Relaxed surfaces of Mg3HgS4 (P-43m)

Miller indices refer to the conventional cell with roughly a = 5.8 Å. A slab's termination, or an adsorbate's site, needn't be the most stable one. Unless it was free, the lattice is the bulk crystal's, which may come from another functional.

A (100) slab (3 Hg, 9 Mg and 12 S atoms), relaxed in r2SCAN with the first 14 atoms held:
24
Lattice="5.7239 0 0 0 5.7239 0 0 0 31.4918" pbc="T T F"
S 4.243 1.481 11.403
S 1.481 4.243 11.403
Hg 0 0 12.884
Mg 2.862 2.862 12.884
S 1.481 1.481 14.365
S 4.243 4.243 14.365
Mg 2.862 0 15.746
Mg 0 2.862 15.746
S 4.243 1.481 17.127
S 1.481 4.243 17.127
Hg 0 0 18.608
Mg 2.862 2.862 18.608
S 1.481 1.481 20.089
S 4.243 4.243 20.089
Mg 2.862 2.862 8.224
S 1.29 1.29 8.631
S 4.433 4.433 8.631
Mg 2.862 0 10.026
Mg 0 2.862 10.026
Mg 2.862 0 21.48
Mg 0 2.862 21.48
S 4.099 1.625 22.9
S 1.625 4.099 22.9
Hg 0 0 23.193
